Relaxed structures: amorphous Ga12Ge7Te43S38

A learned potential made each cell by melting and quenching, and DFT then relaxed it at 0 K.

A cell of the glass, with its volume free (12 Ga, 7 Ge, 38 S and 43 Te atoms), relaxed in r2SCAN+rVV10:
100
Lattice="14.2915 0 0 0 14.2915 0 0 0 14.2915" pbc="T T T"
S 3.783 1.245 0.013
S 7.438 2.401 0.004
S 9.751 13.942 0.146
Te 9.577 6.576 0.245
Ge 3.161 3.314 0.429
Ga 4.933 9.703 0.46
Te 7.061 5.713 0.737
Te 13.865 6.142 0.948
S 3.474 7.951 0.943
S 0.978 3.35 0.953
S 8.937 10.604 1.107
Ga 5.574 1.891 1.276
Te 12.596 8.537 1.51
Ga 6.461 12.818 1.657
S 4.597 3.874 2.037
Te 0.657 10.366 2.102
S 5.023 11.09 2.284
Te 2.771 12.56 2.272
Te 12.527 0.984 2.438
S 6.489 7.473 2.405
S 8.441 12.045 2.474
S 6.155 0.41 2.894
Te 9.974 4.183 3.018
Te 0.979 0.545 3.146
Te 9.326 1.639 3.434
Te 13.181 5.033 3.402
Te 2.38 8.078 3.444
Te 8.527 7.883 3.596
Te 11.778 12.051 3.59
Te 12.296 7.576 4.34
Te 3.803 13.343 4.906
Te 8.753 5.592 5.128
Te 4.276 6.482 5.076
Te 11.857 0.013 5.178
Te 5.848 2.728 5.297
Te 6.205 9.843 5.318
Te 2.141 4.321 5.664
Te 0.522 13.906 5.765
Te 11.856 10.478 5.866
Te 0.954 7.871 6.067
Te 0.449 10.8 6.061
Te 6.462 0.122 6.244
Te 3.767 10.965 6.333
Te 13.921 3.216 6.527
Te 8.157 10.966 6.804
Te 12.356 6.102 7.066
Te 9.444 2.918 7.341
Te 3.463 7.76 7.422
Te 5.909 3.996 7.726
Te 6.786 7.231 7.935
Ga 3.323 3.742 7.951
S 2.849 1.456 8.102
S 11.456 8.203 8.071
Te 11.259 1.104 8.371
S 9.883 13.395 8.378
S 6.532 0.381 8.581
S 13.759 3.085 8.914
S 0.198 13.62 8.93
Te 10.028 4.941 9.156
Te 7.87 9.494 9.243
Ga 0.92 1.392 9.437
S 1.718 10.286 9.434
Ga 4.48 0.723 9.564
S 2.433 4.762 9.753
S 0.131 7.272 9.808
Te 5.54 11.307 9.899
Ge 12.521 8.432 10.046
S 12.324 10.689 10.031
Ga 1.597 12.388 10.263
Te 6.112 6.198 10.38
Ga 9.578 13.427 10.626
S 3.751 13.148 10.694
S 5.071 2.377 11.013
Ge 1.483 8.681 10.955
Te 8.279 4.588 11.189
S 11.825 13.883 11.248
S 8.278 0.875 11.265
Ge 3.162 3.402 11.324
S 3.491 7.81 11.255
S 1.634 1.686 11.69
S 11.548 7.277 11.688
S 8.916 11.551 11.71
Ga 4.733 9.68 11.777
Ge 12.867 11.898 11.857
S 12.942 3.754 12.153
S 0.642 12.395 12.336
Te 9.452 8.373 12.425
S 0.333 8.731 12.875
S 3.321 4.793 13.042
Ga 11.447 0.711 13.223
Te 10.86 3.212 13.25
S 6.412 9.057 13.21
Ga 0.071 2.459 13.318
S 3.451 10.923 13.348
Ge 7.787 0.439 13.364
Ge 9.874 11.758 13.685
S 6.312 13.136 13.705
S 12.055 11.312 13.844
S 13.491 0.527 14.228
Ga 1.954 9.437 14.261

A cell of the glass, with its volume free (12 Ga, 7 Ge, 38 S and 43 Te atoms), relaxed in r2SCAN+rVV10:
100
Lattice="14.4614 0 0 0 14.4614 0 0 0 14.4614" pbc="T T T"
S 0.497 13.812 0.016
Te 9.489 0.964 0.248
Te 5.774 3.002 0.336
S 3.695 11.953 0.324
Ge 1.045 4.719 0.362
Ge 12.154 4.239 0.506
S 10.343 5.509 0.469
S 6.515 13.711 0.506
Te 6.621 6.829 0.599
Ge 4.361 14.077 0.785
Te 4.019 7.472 1.045
Ge 10.087 11.038 0.953
S 1.295 2.674 1.092
S 9.629 8.83 1.392
S 12.216 11.405 1.357
S 1.225 6.182 1.99
Te 6.965 4.64 2.271
S 8.775 12.185 2.277
S 12.953 8.146 2.517
S 12.746 4.008 2.635
S 3.665 0.158 2.824
Te 5.252 9.875 2.767
Ga 13.664 6.025 3.013
Te 0.109 13.819 3.054
Ge 10.921 8.475 3.295
Te 11.81 13.947 3.456
Te 4.075 3.67 3.786
S 7.15 9.035 3.928
Te 1.171 9.447 3.926
S 10.107 6.55 4.112
Ga 8.537 10.871 4.147
Te 5.553 13.414 4.108
Te 7.768 1.372 4.254
Te 9.905 3.118 4.356
Te 4.014 6.34 4.521
Te 1.541 2.806 4.597
S 10.658 10.136 4.692
Te 3.683 9.639 5.087
S 14.263 5.868 5.228
Te 11.809 1.424 5.427
S 7.795 12.386 5.685
Te 0.881 14.137 5.721
Ge 0.38 7.906 5.889
Te 9.017 7.337 6.132
Te 5.968 2.182 6.229
Te 7.462 4.789 6.354
Te 4.037 12.604 6.526
Te 5.078 6.028 7.046
S 13.189 8.929 7.02
Te 1.031 2.671 7.414
Te 13.075 4.438 7.391
Te 13.997 12.309 7.374
Te 6.28 11.314 7.46
S 1.833 7.642 7.577
Te 11.196 6.913 8.118
Te 10.424 14.008 8.521
Te 3.784 0.361 8.62
Te 6.464 0.746 8.676
S 3.862 10.785 8.727
Ga 0.044 8.267 8.831
Te 9.683 2.529 8.916
Te 13.133 14.241 9.115
Te 1.991 4.602 9.222
Te 7.603 7.674 9.482
Te 12.16 3.256 9.823
Te 9.696 5.377 9.953
S 13.156 6.839 10.064
S 10.915 9.933 10.057
S 0.175 9.896 10.448
S 7.238 9.834 10.491
Te 6.299 3.734 10.615
S 9.622 13.485 10.709
Te 2.958 2.714 10.943
Te 5.566 6.318 10.904
Ge 3.908 11.427 10.864
Ga 12.576 8.842 11.054
S 2.158 12.719 11.3
Ga 10.935 11.724 11.407
S 5.834 12.422 11.452
S 0.8 1.846 11.709
S 1.416 6.804 11.936
S 3.81 9.502 11.984
Ga 1.612 9.09 12.089
S 12.879 12.342 12.266
S 8.975 7.57 12.599
Ga 8.074 9.604 12.637
Te 7.966 2.845 13.163
Te 3.054 5.638 13.294
S 12.596 8.514 13.344
S 9.425 11.434 13.264
S 3.791 0.895 13.527
Ga 1.794 12.276 13.473
S 13.689 5.081 13.57
Ga 5.8 11.935 13.672
Ga 1.53 1.23 13.784
Te 11.842 1.938 13.782
Ga 13.119 10.767 13.821
S 0.901 10.197 14.041
Ga 10.624 7.586 14.077
S 6.559 9.917 14.27

A cell of the glass, with its volume free (12 Ga, 7 Ge, 38 S and 43 Te atoms), relaxed in r2SCAN+rVV10:
100
Lattice="14.4389 0 0 0 14.4389 0 0 0 14.4389" pbc="T T T"
Te 0.932 7.602 0.228
Te 5.906 13.518 0.254
Ge 10.752 9.315 0.464
Te 0.666 12.534 0.68
Ga 11.918 4.128 0.775
S 9.735 4.561 0.775
Te 9.031 13.156 0.941
Te 2.852 2.325 0.995
Te 11.988 1.391 1.136
S 8.752 9.365 1.568
S 12.571 9.691 1.681
Te 9.313 1.227 2.179
Te 2.735 4.791 2.346
Te 5.297 5.871 2.278
Te 4.153 10.758 2.302
S 13.229 4.952 2.424
Te 2.456 8.656 2.849
Te 6.045 2.2 3.02
Te 13.76 1.077 3.27
S 10.466 7.15 3.528
Ge 11.882 8.853 3.63
Ge 8.753 10.322 3.617
S 7.805 12.333 3.85
Te 4.775 14.219 3.852
Ge 11.689 5.332 3.975
Te 0.599 10.428 4.026
Te 12.463 13.262 4.011
S 10.018 3.867 4.123
S 10.76 10.519 4.576
S 4.19 11.357 4.689
Te 6.267 5.857 4.873
S 13.728 8.612 4.894
S 7.331 9.154 4.89
Ga 6.388 11.206 5.242
Te 2.807 0.668 5.502
Te 6.172 3.174 5.628
S 12.775 5.525 5.891
Te 2.071 6.155 5.94
Te 8.831 0.94 6.09
Ga 10.479 3.075 6.189
S 12.504 2.115 6.437
Te 11.572 14.319 6.589
Te 2.731 8.538 7.091
Ga 11.157 6.279 7.277
S 10.158 8.267 7.29
S 13.625 11.865 7.315
S 10.073 11.834 7.383
S 6.397 12.104 7.397
S 4.133 0.772 7.508
S 2.682 11.806 7.638
Te 3.206 4.365 7.692
S 9.697 4.502 7.82
Ga 4.459 13.088 8.272
S 8.384 0.726 8.43
Te 5.947 6.216 8.4
Te 7.127 8.627 8.436
Te 0.159 9.133 8.382
Ga 8.377 12.858 8.496
Ge 0.88 12.646 8.559
S 0.416 0.414 8.724
Ga 11.841 11.738 8.847
S 12.216 6.393 9.397
Ga 10.872 8.342 9.445
Ga 10.983 4.508 9.801
S 5.362 9.601 9.783
Te 5.22 2.465 9.866
S 12.406 2.795 9.91
Te 1.687 4.972 10.001
S 12.434 9.883 10.039
Te 1.815 7.838 10.198
S 11.631 13.569 10.204
S 4.676 13.105 10.543
S 8.395 12.132 10.594
Ge 13.732 14.065 10.557
Ga 6.28 11.509 10.759
S 0.615 12.258 10.774
Te 2.484 1.954 10.982
S 9.221 8.598 10.98
Te 5.975 4.549 11.355
S 9.476 4.932 11.467
Ge 12.359 2.455 12.08
Te 14.174 7.278 12.08
Te 6.295 7.998 12.123
Te 6.086 0.647 12.275
S 13.967 0.888 12.383
Ga 9.532 6.999 12.554
S 10.419 1.588 12.775
Te 2.588 3.743 13.01
S 13.026 4.229 13.229
S 10.762 10.786 13.206
Ga 9.325 3.499 13.287
Te 3.47 10.407 13.333
Te 6.386 10.662 13.334
Te 3.773 7.528 13.414
Te 0.369 10.127 13.502
Te 6.74 3.015 13.714
S 7.619 6.83 13.802
Te 2.844 13.63 13.844
S 11.269 7.377 13.95
Te 11.575 12.849 14.173

A cell of the glass, with its volume free (12 Ga, 7 Ge, 38 S and 43 Te atoms), relaxed in r2SCAN+rVV10:
100
Lattice="14.4536 0 0 0 14.4536 0 0 0 14.4536" pbc="T T T"
Te 5.201 1.552 0.135
S 1.134 1.493 0.25
Te 8.65 14.272 0.593
S 12.149 2.863 0.666
S 12.402 10.181 0.665
S 5.813 5.979 1.012
Te 14.439 8.915 1.028
S 5.124 9.847 0.973
Te 5.043 13.342 0.979
Te 9.774 5.864 1.423
Te 2.335 12.87 1.535
Ga 4.625 7.787 1.805
Te 8.937 2.099 1.972
Te 8.909 8.431 1.984
S 12.042 6.314 2.112
S 2.449 7.291 2.093
Ge 1.019 1.883 2.431
Te 9.862 12.326 2.427
Ga 12.661 4.148 2.476
S 0.547 4.112 2.61
Te 6.422 2.414 3.064
S 13.898 0.599 3.265
S 3.007 1.691 3.41
Te 14.29 10.702 3.622
Te 7.663 11.226 3.772
Te 6.599 13.949 3.891
Te 6.047 7.936 4.127
S 10.66 13.772 4.106
Ga 1.954 7.826 4.229
Te 8.259 4.935 4.291
Te 12.031 9.18 4.45
Te 11.448 3.292 4.691
Ga 1.275 4.651 4.749
S 3.577 4.576 4.759
S 1.807 10.017 4.812
Ga 13.434 1.705 5.183
S 0.344 6.613 5.209
Te 9.592 7.045 5.512
Ga 2.369 1.429 5.604
Te 4.977 10.212 5.614
Te 8.733 0.127 5.669
Te 4.012 6.761 5.701
S 1.859 13.65 5.659
S 0.683 2.909 6.185
S 12.819 0.029 6.694
Te 6.789 4.184 6.697
Te 11.647 5.611 6.671
Te 11.158 10.21 6.818
S 3.975 1.645 7.197
Ge 0.461 13.679 7.347
Te 4.651 12.704 7.404
Te 7.016 10.91 7.985
Te 6.846 0.814 8.123
Te 6.5 6.817 8.177
S 0.185 11.672 8.194
Te 3.021 9.122 8.41
Te 11.364 7.955 8.528
Te 3.678 3.609 8.557
Te 8.924 13.581 8.664
S 0.875 0.728 8.911
Ga 13.099 1.037 8.857
Te 8.296 3.209 8.861
S 12.13 3.031 8.958
Te 14.012 8.329 9.46
S 3.665 13.047 9.537
Te 5.497 9.173 9.626
Te 0.625 5.847 9.803
S 8.548 10.23 9.943
Ga 1.667 11.928 9.901
S 11.987 13.789 9.999
Te 8.429 6.289 10.054
S 2.065 9.76 10.567
Te 2.857 2.686 10.989
S 12.33 10.753 11.148
Ge 11.978 3.213 11.189
S 8.493 13.684 11.232
Te 6.807 4.297 11.306
Ge 13.1 12.731 11.723
Ga 10.644 0.065 11.815
Te 5.241 1.425 11.753
S 10.078 2.237 11.847
Ga 7.942 11.448 11.753
S 0.867 13.094 11.762
S 13.81 2.156 11.907
S 11.74 5.279 11.899
Ga 13.933 5.918 12.178
S 5.685 11.402 12.255
Te 3.654 7.722 12.359
S 10.533 7.957 12.765
S 7.23 8.137 12.823
S 14.221 8.181 12.914
Ga 12.256 9.406 12.977
Ge 5.494 9.44 13.297
Te 4.755 5.346 13.399
S 12.003 13.648 13.411
S 9.186 11.206 13.662
S 0.609 4.935 13.863
Ge 8.972 9.023 13.881
Ge 14.056 2.98 13.982
Te 1.321 11.259 14.061

A cell of the glass, with its volume free (12 Ga, 7 Ge, 38 S and 43 Te atoms), relaxed in r2SCAN+rVV10:
100
Lattice="14.4102 0 0 0 14.4102 0 0 0 14.4102" pbc="T T T"
Te 12.624 9.538 0.045
Ga 3.522 1.752 0.423
S 3.955 6.168 0.461
Ge 0.82 13.889 0.838
S 5.349 2.904 1.031
Te 10.98 6.282 0.967
S 5.725 11.16 1.015
Te 12.966 3.62 1.067
S 1.941 12.031 1.145
Ga 4.09 12.67 1.256
S 7.994 0.645 1.823
Te 9.532 8.527 1.873
Te 12.875 13.456 1.896
S 1.801 1.229 1.962
Te 8.16 4.581 2.44
Te 0.501 4.78 2.569
S 5.946 7.916 2.601
Te 9.587 2.247 2.654
Te 13.561 10.789 2.666
Ge 5.248 9.979 2.819
Te 9.681 12.451 3.054
S 3.103 10.031 3.234
S 4.719 13.953 3.297
Te 11.005 5.781 3.748
Te 13.515 6.995 3.82
Ga 2.649 0.402 4.021
S 4.632 4.753 3.969
Ga 4.503 6.971 4.057
S 2.191 6.983 4.221
Te 11.28 10.483 4.427
Te 13.047 1.787 4.505
Ge 6.677 4.265 4.534
S 6.515 10.825 4.51
S 1.366 13.212 4.92
Ga 2.634 11.351 5.001
S 2.706 2.383 5.082
S 6.522 2.175 5.332
Te 5.156 12.562 5.339
Te 9.672 13.924 5.428
Te 12.381 13.756 5.735
S 7.528 5.564 6.135
Ge 2.488 7.916 6.208
S 4.783 7.877 6.2
Te 8.719 8.517 6.218
Ge 4.521 2.473 6.361
S 1.617 9.949 6.474
Te 11.762 3.062 6.594
Te 12.921 8.464 6.577
S 9.597 10.694 6.612
Ga 5.628 5.952 7.377
Te 10.775 7.069 7.413
S 4.744 0.571 7.561
Te 13.82 4.585 7.585
S 4.34 4.125 7.829
S 1.044 1.135 7.88
S 1.747 6.727 7.904
Te 12.025 11.542 8.303
S 2.422 12.422 8.398
Ge 2.886 0.135 8.745
Te 7.283 11.579 8.685
Te 8.288 3.358 8.808
S 3.945 9.333 9.111
S 6.58 6.8 9.232
Te 9.712 13.771 9.439
Te 0.574 2.891 9.459
Ga 2.022 8.136 9.683
Te 13.722 13.184 9.813
Ga 3.737 11.421 9.966
Te 10.526 4.201 10.157
Te 8.582 9.609 10.201
S 5.704 12.558 10.195
Te 7.783 1.157 10.347
S 0.292 9.314 10.417
Te 12.001 0.792 10.511
Ga 4.977 7.701 10.476
S 3.273 0.904 10.773
Te 10.987 10.789 10.936
S 3.004 6.555 11.082
Te 13.785 6.32 11.931
S 5.743 4.462 12.045
S 2.91 11.572 12.094
Te 11.373 7.779 12.319
Ga 1.077 10.08 12.405
Ga 2.632 13.828 12.376
S 5.474 8.566 12.474
Te 13.356 3.745 12.645
Te 7.466 5.997 12.731
Te 9.639 4.261 12.82
Te 7.643 12.808 12.9
S 0.633 0.182 13.152
Ga 3.495 7.593 13.16
S 13.65 11.265 13.157
S 2.674 3.122 13.272
Te 8.289 0.969 13.762
Te 11.059 0.248 13.933
Ge 4.471 4.29 13.906
Te 8.482 9.235 13.864
Te 10.03 11.678 13.905
S 4.368 14.207 13.945
S 1.794 8.751 14.03

A cell of the glass, with its volume free (12 Ga, 7 Ge, 38 S and 43 Te atoms), relaxed in r2SCAN+rVV10:
100
Lattice="14.4073 0 0 0 14.4073 0 0 0 14.4073" pbc="T T T"
Te 2.796 5.259 0.058
S 8.32 6.473 0.07
S 13.617 1.963 0.223
Te 2.876 0.5 0.286
S 10.659 14.103 0.586
S 4.354 9.048 0.741
Ge 2.354 10.089 0.741
Te 7.526 11.776 0.706
Ge 10.117 11.936 0.723
Ge 12.913 14.27 0.669
S 11.199 7.861 0.95
Ga 9.234 4.664 1.188
S 13.535 10.68 1.17
S 7.983 2.76 1.251
Ge 12.281 3.339 1.343
Te 5.64 3.279 1.528
Ge 3.158 7.333 1.579
Te 8.838 8.405 1.563
S 1.203 8.427 1.746
S 2.343 11.968 1.987
S 13.48 4.984 2.264
Ga 12.02 9.572 2.414
Te 5.479 0.458 2.484
Te 2.319 2.231 2.511
Ge 0.178 11.901 2.688
S 13.753 13.959 2.718
S 11.239 2.028 2.794
Ga 11.773 6.392 2.751
S 10.25 10.934 2.758
S 9.787 5.379 3.318
Te 6.364 7.12 3.381
S 4.007 6.454 3.473
Te 7.967 0.103 3.644
S 12.535 8.093 4.094
Ga 10.855 3.536 4.369
Te 2.727 0.202 4.468
S 0.076 10.905 4.66
S 7.234 12.484 4.714
Te 3.728 9.662 4.881
S 11.009 14.03 4.952
Te 1.478 4.008 5.362
Te 6.349 8.954 5.546
S 0.558 0.257 5.607
S 12.457 4.427 5.651
Te 5.807 3.826 5.784
Te 1.429 6.69 5.761
S 9.331 2.948 6.031
S 9.96 10.325 6.009
Ga 11.343 8.473 6.149
Te 3.787 12.032 6.29
Ga 0.258 12.515 6.257
Ga 10.799 12.368 6.46
Ga 10.266 0.934 6.617
S 9.808 6.905 6.638
Ga 7.254 12.923 6.929
Ga 10.725 4.867 6.983
Te 3.471 3.333 7.125
S 5.698 0.115 7.534
S 13.179 8.874 7.46
Te 6.855 5.577 7.689
S 1.905 11.851 7.732
S 12.798 12.219 7.669
Te 14.008 6.686 7.921
S 6.535 10.952 7.89
S 9.258 13.611 7.866
S 12.088 1.455 8.104
Te 4.162 7.024 8.532
Te 8.599 9.899 8.672
Te 1.656 1.039 8.784
Te 6.609 3.083 9.135
S 10.378 4.571 9.201
Ga 12.685 13.889 9.256
Te 1.843 8.512 9.521
Te 1.038 3.694 9.826
Te 6.233 0.044 9.869
Ge 11.271 2.664 9.877
S 0.313 14.156 10.266
Te 11.295 9.028 10.518
Te 7.651 6.929 10.817
S 11.12 13.333 10.778
S 7.664 9.33 10.901
Te 3.765 10.155 10.933
Te 13.647 10.327 10.963
Te 3.669 0.017 11.057
Te 4.953 6.228 11.093
Te 12.208 6.449 11.202
Te 9.556 1.375 11.411
Te 13.388 2.98 11.425
Te 7.693 3.484 11.683
Te 1.955 6.962 12.136
Ga 12.288 12.145 12.335
Te 1.972 11.193 12.71
Te 4.767 12.62 13.129
Te 4.61 2.173 13.309
Te 13.792 7.07 13.313
S 10.864 10.756 13.441
S 13.946 13.271 13.411
Te 6.938 14.217 13.939
S 10.944 4.206 14.216
Te 5.724 5.854 14.358
